Relaxed structures: amorphous Sb20Ge16As5Se59

A learned potential made each cell by melting and quenching, and DFT then relaxed it at 0 K.

A cell of the glass, with its volume free (As5Ge16Sb19Se58), relaxed in r2SCAN+rVV10:
98
Lattice="14.3967 0 0 0 14.3967 0 0 0 14.3967" pbc="T T T"
Se 8.21 3.041 0.068
Se 5.288 5.205 0.198
Ge 10.833 5.878 0.209
Se 0.12 13.151 0.151
Se 8.762 7.002 0.309
Se 11.895 1.434 0.417
Se 1.607 2.517 0.485
Se 12.485 7.46 0.67
Ge 1.708 11.594 1.008
As 11.004 11.6 1.235
Sb 13.118 3.49 1.646
Se 9.498 9.813 1.805
Se 0.37 9.857 1.931
Sb 4.919 10.689 1.892
Se 10.708 4.493 2.194
Se 3.25 12.655 2.518
Ge 12.933 11.093 2.76
Sb 5.729 6.408 2.919
Se 8.311 13.173 2.951
Ge 5.273 2.962 3.159
Sb 11.638 7.012 3.181
Se 3.545 8.818 3.178
Se 7.274 4.403 3.317
Se 3.631 4.929 3.348
Sb 10.44 0.232 3.597
Se 14.016 6.068 3.696
Se 13.711 13.164 3.701
Se 13.297 2.374 4.046
Ge 9.696 10.074 4.158
Se 6.301 10.611 4.382
Se 8.922 2.112 4.516
Se 12.12 9.717 4.537
Se 2.387 0.493 5.013
As 8.184 11.934 4.973
Se 8.935 8.053 5.131
Ge 13.056 4.469 5.188
Ge 3.934 12.916 5.3
Se 10.792 5.147 5.5
Se 5.839 6.797 5.741
Se 5.485 2.641 5.841
Sb 3.904 9.135 5.789
Se 2.015 11.182 5.838
As 12.999 12.619 5.926
Sb 7.306 0.649 5.998
Se 10.756 13.584 5.969
Sb 3.772 5.326 6.409
Se 2.111 7.378 6.356
Ge 3.67 1.287 6.816
Sb 14.185 0.409 7.085
Ge 7.322 5.176 7.305
Sb 10.727 2.213 7.412
Se 13.826 4.473 7.383
Sb 8.208 9.168 7.391
Se 10.655 10.088 7.825
Se 4.735 13.831 7.765
Sb 11.605 5.964 7.917
Se 14.025 9.625 7.961
Se 2.272 2.578 8.241
Se 8.414 1.242 8.25
Sb 1.832 10.914 8.439
Se 8.667 6.985 8.617
Se 5.305 4.923 8.662
Se 12.351 0.833 8.905
Se 0.842 13.268 8.987
Se 10.352 4.097 9.197
Se 2.058 6.63 9.899
Se 5.318 8.724 10.124
Ge 13.161 9.156 10.146
As 10.833 10.06 10.221
Sb 2.686 0.964 10.311
Se 11.611 12.323 10.371
Se 12.912 6.818 10.722
Se 7.647 12.739 10.673
Sb 4.377 6.491 11.082
Se 6.163 1.964 11.16
Se 7.558 5.657 11.419
Sb 7.501 8.333 11.444
Se 10.035 1.22 11.485
Se 0.324 0.973 11.557
Se 3.205 3.381 11.653
Ge 0.691 7.241 11.701
Se 0.437 9.65 11.803
Ge 7.79 0.402 11.852
Se 11.338 4.608 12.676
As 11.18 12.802 12.67
Ge 0.88 3.778 12.756
Sb 8.616 11.85 12.912
Se 3.62 14.103 13.106
Sb 4.733 2.093 13.372
Ge 10.316 2.591 13.418
Ge 1.441 0.499 13.611
Se 11.935 10.67 13.649
Ge 7.493 5.23 13.741
Se 1.235 6.177 13.729
Se 6.347 8.874 13.765
Sb 4.052 7.633 13.893
Se 3.229 10.574 13.952
Se 7.636 14.001 14.087

A cell of the glass, with its volume free (As5Ge16Sb21Se60), relaxed in r2SCAN+rVV10:
102
Lattice="14.6403 0 0 0 14.6403 0 0 0 14.6403" pbc="T T T"
Se 10.027 5.607 0.169
Sb 8.394 8.691 0.214
Ge 6.119 1.821 0.678
Se 0.1 4.047 0.72
Sb 13.59 12.409 0.798
Se 4.375 10.96 1.048
Se 5.51 6.322 1.423
Se 8.316 0.627 1.526
Se 13.382 7.246 1.488
Sb 3.17 5.183 1.556
Sb 6.54 13.24 1.639
Sb 0.808 0.997 1.699
Se 12.927 0.813 2.071
As 1.163 13.041 2.111
Se 4.607 0.339 2.22
Se 13.339 10.47 2.525
Se 8.341 3.906 2.568
Se 10.22 12.613 2.797
Ge 6.356 4.995 3.221
Se 9.778 9.008 3.247
Se 2.061 8.916 3.333
Ge 3.9 10.4 3.321
Ge 7.744 1.816 3.558
Se 4.525 3.66 3.863
Se 5.996 9.49 3.969
Sb 11.428 10.801 4.224
Se 6.755 13.25 4.439
Ge 5.44 1.169 4.515
Sb 0.265 4.263 4.504
Sb 10.589 6.997 4.624
As 13.105 0.852 4.73
Se 9.789 1.208 4.73
Se 0.807 1.696 4.668
Ge 9.101 13.487 4.683
Se 3.29 12.007 4.95
Se 7.272 6.262 4.987
Se 13.121 7.87 5.038
Se 13.762 13.265 5.198
Sb 5.023 7.538 5.322
Sb 1.167 10.485 5.265
Se 12.529 4.117 5.622
Se 9.668 12.602 6.749
Se 1.273 4.858 6.833
Se 10.038 7.947 7.01
Se 2.013 8.698 6.979
Sb 14.234 0.138 7.321
Se 3.717 0.956 7.303
Ge 12.383 8.108 7.264
Ge 9.863 1.101 7.361
Se 7.35 0.997 7.631
Se 9.753 3.765 7.569
Se 5.433 4.353 7.57
Ge 13.69 4.675 7.62
Se 5.822 8.375 7.654
Sb 6.98 13.082 7.898
Se 13.111 10.259 8.095
Se 1.486 12.354 8.095
Ge 5.241 6.407 8.82
Se 13.127 6.57 8.897
Ge 3.062 13.979 8.913
Sb 2.881 2.696 9.063
Se 12.654 13.685 9.069
Sb 2.332 10.039 9.161
Se 13.333 3.072 9.349
Ge 10.993 3.552 9.549
Sb 6.989 3.615 9.559
Sb 10.682 11.312 9.627
Se 3.081 6.491 9.782
Se 4.959 13.111 9.939
As 14.436 9.755 10.064
Se 8.21 12.708 10.247
Se 10.121 1.476 10.335
As 7.234 10.462 10.339
Se 1.746 0.705 10.354
Se 6.845 6.057 10.516
Se 9.283 9.246 10.523
Sb 14.26 12.392 10.738
Se 4.801 2.741 10.963
Se 10.353 5.314 11.012
Se 1.39 4.201 11.635
Se 11.975 11.645 11.854
Sb 3.844 5.145 11.97
Sb 7.677 0.798 12.068
Sb 11.715 0.534 12.188
Se 13.392 6.475 12.607
As 6.294 10.602 12.698
Ge 10.046 4.033 13.002
Se 6.499 8.25 13.039
Se 7.781 3.26 13.117
Se 9.587 14.22 13.323
Se 0.613 0.755 13.586
Se 11.894 2.728 13.584
Ge 1.388 2.96 13.659
Se 5.772 14.559 13.677
Se 10.736 9.093 13.777
Se 0.566 10.894 13.901
Se 8.18 11.201 14.079
Se 2.39 7.008 14.299
Ge 11.836 7.104 14.304
Se 3.655 3.219 14.456
Ge 0.156 6.261 14.493
Sb 2.52 12.503 14.534

A cell of the glass, with its volume free (As5Ge16Sb19Se58), relaxed in r2SCAN+rVV10:
98
Lattice="14.4769 0 0 0 14.4769 0 0 0 14.4769" pbc="T T T"
Sb 10.088 12.113 0.148
Ge 10.69 1.658 0.181
Sb 1.594 9.281 0.159
Sb 7.517 10.612 0.268
Sb 7.03 1.463 0.577
Se 4.184 8.981 0.859
Se 9.05 2.886 1.393
Se 5.682 3.66 1.599
Ge 4.013 11.223 1.588
Se 13.522 12.024 1.633
Se 12.511 1.403 1.684
Se 12.929 5.77 1.737
Ge 3.566 2.525 1.847
Se 6.164 12.264 1.763
Sb 9.74 6.229 1.939
Ge 12.649 8.148 1.883
Sb 1.312 13.349 2.046
Se 7.166 6.664 2.208
Se 10.436 8.802 2.384
Se 9.968 13.105 2.538
Ge 12.248 13.678 2.684
Se 4.102 0.402 2.768
Se 14.397 8.945 3.281
Se 2.518 11.461 3.425
Se 1.992 3.153 3.561
Se 7.304 0.549 3.932
Se 7.076 9.526 4.285
Ge 7.533 7.231 4.497
As 9.383 1.421 4.715
Ge 3.249 1.517 4.786
Se 12.914 14.396 4.814
Se 3.593 8.522 4.862
Se 11.178 10.747 4.931
Sb 4.392 5.084 4.998
Se 9.844 6.962 5.115
Sb 0.43 6.313 5.235
Se 5.298 12.265 5.209
Sb 8.064 12.634 5.204
Ge 13.169 9.529 5.274
Se 8.176 3.377 5.527
Se 1.985 14.333 5.882
Se 4.783 2.691 6.107
Se 12.01 3.806 6.055
Ge 9.884 4.852 6.215
Se 6.387 6.188 6.308
Se 12.885 7.477 6.432
Sb 5.365 9.833 6.36
Se 0.065 11.094 6.36
Sb 12.267 12.502 6.542
As 2.134 7.844 6.641
Se 9.414 14.328 6.632
Ge 3.803 13.133 6.924
Se 0.991 4.608 7.162
As 3.151 5.651 7.315
Se 8.331 10.931 7.433
Se 3.112 11.158 7.906
Se 4.923 -0.001 8.474
Se 9.882 5.476 8.544
Se 11.579 9.551 8.645
Sb 12.022 3.962 8.699
As 8.01 12.489 9.198
Se 10.831 1.761 9.277
Sb 8.36 2.657 9.323
Sb 14.018 9.696 9.552
Se 6.196 9.122 9.755
Se 1.314 13.481 9.904
Se 10.194 12.995 10.064
Sb 3.831 12.972 10.34
Se 3.43 6.942 10.477
Ge 11.007 10.855 10.545
Se 13.943 7.224 10.575
Se 7.245 0.808 10.878
Sb 6.661 5.626 10.856
Ge 7.56 10.717 10.856
Se 0.657 2.834 11.151
Se 13.103 11.151 11.538
Ge 1.486 0.635 11.61
As 8.741 4.115 11.56
Ge 1.508 7.569 11.691
Se 5.037 3.766 11.874
Sb 4.827 8.701 11.931
Se 9.44 9.629 11.87
Se 3.791 0.506 12.075
Se 1.792 9.922 12.108
Ge 7.1 2.527 12.519
Se 6.319 11.676 12.68
Se 11.598 2.889 12.871
Se 6.621 7.057 13.002
Se 0.037 0.096 13.441
Se 9.39 14.433 13.541
Sb 14.151 2.655 13.608
Sb 12.428 6.241 13.655
Se 9.835 6.505 13.825
Se 1.551 6.676 13.887
Ge 4.336 4.933 14.063
Se 12.927 8.834 14.105
Se 2.713 2.899 14.216
Se 2.623 12.375 14.472

A cell of the glass, with its volume free (As5Ge16Sb21Se60), relaxed in r2SCAN+rVV10:
102
Lattice="14.4967 0 0 0 14.4967 0 0 0 14.4967" pbc="T T T"
Sb 13.318 8.758 0.113
Se 7.615 3.605 0.216
Ge 14.05 5.222 0.247
Se 10.558 12.621 0.208
Se 12.808 3.205 0.253
Se 10.768 8.242 0.324
Se 1.874 4.843 0.53
Se 7.208 14.201 0.488
Se 7.135 10.533 0.754
Ge 6.191 1.797 0.903
Se 14.48 14.083 0.867
Ge 4.788 10.89 0.994
Se 1.191 10.8 1.474
Se 4.243 13.063 1.79
Se 10.423 1.396 2.049
Se 7.545 6.916 2.206
Se 13.563 6.423 2.316
Ge 10.229 9.334 2.361
Ge 1.834 12.942 2.378
Sb 1.675 6.635 2.451
Sb 11.49 13.538 2.52
Se 4.387 9.107 2.582
Se 12.343 10.554 2.645
Se 3.147 1.624 2.747
Sb 7.031 9.317 3.04
As 5.497 1.461 3.294
Se 9.423 4.056 3.471
Sb 8.828 12.805 3.454
Sb 11.94 3.572 3.818
Se 6.048 3.69 4.033
Ge 8.862 6.258 4.075
Se 0.16 1.549 4.348
Se 10.755 7.716 4.43
Se 1.909 5.102 4.508
Se 8.677 0.553 4.839
Ge 1.515 12.217 4.776
Se 0.249 8.977 4.948
As 2.452 1.658 5.067
As 12.784 10.416 5.054
Se 5.838 12.48 5.126
Sb 4.231 6.117 5.244
Sb 12.545 6 5.326
Se 9.567 11.181 5.406
Se 13.672 12.617 5.428
Sb 3.787 10.068 5.745
Se 7.403 6.778 5.896
Se 2.663 13.947 5.991
Se 11.579 2.363 6.146
Ge 7.038 14.181 6.306
Ge 6.322 3.282 6.409
Ge 13.873 2.072 6.517
Sb 6.61 10.506 6.606
Se 5.352 1.207 6.984
Se 3.342 7.841 6.967
Sb 10.409 13.087 7.076
Se 8.474 3.33 7.25
Se 0.683 3.892 7.392
Se 4.559 4.616 7.351
Sb 0.09 7.887 7.355
Se 11.201 5.85 7.688
Sb 11.683 8.539 7.838
Se 4.454 11.198 8.124
Sb 8.539 6.06 8.184
Se 14.281 0.538 8.323
Se 8.039 13.231 8.253
Se 0.778 10.127 8.544
Se 8.711 8.797 8.596
Se 11.497 11.506 8.803
Se 11.056 0.935 9.131
Ge 0.537 2.55 9.375
Sb 3.337 14.397 9.516
Se 5.576 7.722 9.755
Sb 8.642 1.448 10.085
Se 1.782 6.938 10.227
As 4.436 9.849 10.17
Se 12.019 8.17 10.386
As 1.906 9.317 10.506
Sb 4.087 5.668 10.597
Se 2.46 2.186 10.667
Se 13.492 3.808 10.694
Se 6.423 3.742 10.798
Ge 9.693 8.516 10.753
Se 1.725 12.735 10.782
Ge 11.9 2.091 11.03
Se 5.2 13.939 11.172
Sb 10.878 12.231 11.35
Se 8.675 13.697 11.606
Se 9.907 3.132 11.708
Se 8.635 6.634 11.75
Se 9.179 10.385 12.081
Ge 6.626 7.983 12.223
Se 12.913 0.356 12.315
Se 13.479 10.65 12.783
Sb 3.198 13.103 12.891
Ge 5.929 3.897 13.038
Se 13.485 6.68 12.979
Se 4.949 6.16 13.175
Se 3.92 10.585 13.306
Sb 0.158 1.694 13.707
Se 4.366 2.308 13.938
Ge 0.716 11.97 13.896
Sb 9.58 0.486 14.119

A cell of the glass, with its volume free (As5Ge16Sb19Se58), relaxed in r2SCAN+rVV10:
98
Lattice="14.4965 0 0 0 14.4965 0 0 0 14.4965" pbc="T T T"
Ge 2.331 8.44 0.14
Se 4.791 9.525 0.072
Se 10.41 2.203 0.362
Se 13.696 5.099 0.676
Se 5.231 13.102 0.712
Sb 11.151 11.266 0.802
Se 9.55 9.159 1.199
Se 14.112 9.746 1.258
Ge 11.874 0.855 1.613
Ge 1.176 11.512 1.633
Se 8.75 5.415 1.803
Se 7.385 1.058 1.915
Sb 2.665 4.713 1.977
Ge 8.708 13.568 1.996
Sb 12.252 6.729 2.082
Se 2.848 7.257 2.282
As 5.268 4.045 2.466
Sb 1.031 0.641 2.661
Se 3.176 10.847 2.714
Sb 7.023 7.093 2.779
Se 13.405 2.15 2.862
Se 14.268 12.899 2.941
Se 10.683 14.048 3.226
Se 4.551 1.934 3.367
Se 7.855 11.827 3.375
Sb 9.453 3.701 3.585
Sb 14.183 8.363 3.571
Se 11.935 9.596 4.305
As 5.701 5.441 4.444
Se 1.848 4.527 4.471
Se 11.213 5.283 4.734
Se 8.333 8.326 4.664
Sb 5.926 12.939 4.737
Ge 3.022 2.549 5.036
As 2.954 11.367 5.077
Se 1.73 0.561 5.188
As 7.383 3.899 5.395
Se 7.316 0.368 5.84
Se 3.161 9.139 5.954
Sb 0.768 10.094 6.069
Se 13.188 13.398 6.19
Se 13.843 2.785 6.277
Se 13.927 7.113 6.351
Se 10.373 1.882 6.527
Ge 11.714 3.846 6.54
Sb 11.596 8.167 6.5
Se 6.597 11.094 6.491
Sb 7.021 7.422 6.695
Sb 11.122 11.992 6.946
Ge 12.542 0.958 7.141
Se 4.171 2.966 7.075
Se 8.387 5.243 7.128
Ge 5.63 1.085 7.329
Se 4.07 13.805 7.724
Se 12.302 10.094 8.206
Se 8.392 8.914 8.336
Se 1.315 11.509 8.276
Ge 5.535 12.039 8.367
Sb 14.365 5.039 8.625
Se 11.784 4.764 8.739
Se 2.511 7.465 9.011
Se 10.472 13.438 9.076
Se 6.87 1.948 9.189
As 11.891 0.757 9.509
Se 1.064 2.725 9.491
Ge 2.413 9.835 9.459
Se 4.665 10.433 9.89
Se 6.116 6.287 10.004
Se 7.198 12.656 9.968
Sb 8.565 7.218 10.279
Ge 6.338 0.219 10.71
Se 13.699 14.193 10.764
Se 3.904 3.914 10.897
Se 13.952 6.184 11.002
Ge 1.472 7.365 11.154
Se 4.034 14.457 11.299
Ge 14.483 1.899 11.362
Se 1.358 9.696 11.622
Sb 6.319 4.363 11.82
Se 7.989 9.153 11.97
Ge 3.523 2.062 12.298
Se 12.649 3.037 12.268
Sb 5.108 7.939 12.372
Se 7.738 0.719 12.548
Sb 11.344 0.829 12.8
Se 10.719 6.576 12.949
Se 11.517 10.377 12.858
Se 2.817 6.471 12.961
Se 1.418 1.8 13.281
Sb 4.114 11.772 13.274
Ge 9.89 8.727 13.413
Se 6.211 6.109 13.807
Sb 13.116 7.29 13.906
Se 1.683 12.423 13.995
Se 4.903 2.555 14.175
Se 9.189 12.743 14.346
Ge 6.223 0.568 14.4
Se 12.963 14.053 14.421

A cell of the glass, with its volume free (As5Ge16Sb21Se60), relaxed in r2SCAN+rVV10:
102
Lattice="14.6338 0 0 0 14.6338 0 0 0 14.6338" pbc="T T T"
Se 1.468 11.474 0.161
Ge 12.341 6.178 0.358
Sb 9.964 9.181 0.418
Se 5.525 10.127 0.446
Sb 0.114 0.139 0.492
Ge 5.122 12.472 0.509
Se 3.306 6.557 0.913
Se 14.413 7.17 0.988
As 7.09 13.972 0.997
Sb 10.959 2.647 1.086
Se 2.605 0.352 1.35
Ge 2.955 12.658 1.66
Se 10.444 5.98 1.776
Se 8.506 12.209 1.876
Se 13.914 1.829 2.312
Se 11.747 9.604 2.269
Ge 4.846 9.805 2.702
Se 5.972 4.504 2.956
Se 2.506 9.463 3.104
Se 14.218 12.389 3.132
Se 11.049 13.926 3.23
Se 6.098 7.933 3.317
Sb 2.885 2.205 3.7
Se 8.798 2.474 3.662
Sb 10.95 7.622 3.838
Se 5.131 0.906 3.992
Sb 4.117 6.038 4.042
Se 13.269 6.47 4.106
Sb 2.032 11.923 4.058
Ge 7.758 12.058 4.098
Sb 13.458 0.052 4.235
Se 5.394 11.655 4.18
Ge 6.55 2.759 4.427
Ge 9.671 0.504 4.722
Se 8.98 10.262 5.075
Se 1.784 0.342 5.229
As 14.19 8.417 5.168
Sb 11.402 11.298 5.448
Se 7.813 13.917 5.571
Se 3.115 3.913 5.671
Se 8.191 6.748 5.704
Sb 6.308 8.575 6.147
Se 12.104 8.926 6.418
Se 10.964 1.47 6.474
Se 4.662 6.609 6.549
Se 0.772 6.878 6.526
Se 3.405 10.038 6.72
Se 6.962 3.083 6.766
Se 0.148 3.273 7.229
Ge 0.786 1.048 7.358
As 4.406 0.738 7.649
Se 13.998 13.744 7.593
Se 10.617 12.241 7.769
Sb 4.621 3.354 7.882
Ge 11.685 14.345 7.94
Sb 7.761 5.815 8.047
As 3.35 12.084 8.033
Se 9.845 4.205 8.193
Sb 2.318 8.139 8.188
Ge 12.654 3.334 8.559
Se 9.681 7.63 8.855
Se 0.334 9.67 8.912
Se 6.036 8.39 8.963
Se 2.433 0.626 9.053
Se 5.462 12.153 9.177
Se 13.002 5.643 9.58
Se 8.169 14.38 9.578
Sb 8.098 9.591 9.805
Ge 10.701 5.638 9.884
Ge 1.958 11.089 9.854
Sb 5.607 0.082 10.013
Ge 11.473 0.566 10.256
Se 13.304 1.977 10.542
Se 6.21 3.19 10.594
As 9.258 1.587 10.725
Se 12.15 9.777 10.669
Sb 3.794 3.843 11.157
Se 0.993 12.735 11.274
Se 3.218 9.902 11.534
Sb 10.433 11.543 11.563
Se 12.225 13.399 11.61
Sb 7.451 6.235 11.678
Se 4.199 6.397 11.667
Se 9.814 5.071 12.01
Se 7.881 8.837 12.248
Se 0.605 5.166 12.322
Ge 2.603 11.849 12.765
Sb 13.399 9.484 12.929
Se 4.488 13.246 12.983
Ge 9.344 0.977 13.167
Se 0.722 1.718 13.179
Sb 1.007 7.55 13.323
Se 11.502 7.719 13.287
Se 7.805 13.757 13.347
Se 4.005 3.346 13.777
Ge 4.666 5.723 13.93
Se 12.594 4.006 14.106
Se 10.891 11.413 14.126
Se 11.481 0.594 14.205
Se 6.992 5.897 14.212
Se 8.604 2.774 14.487
Sb 1.358 3.908 14.456
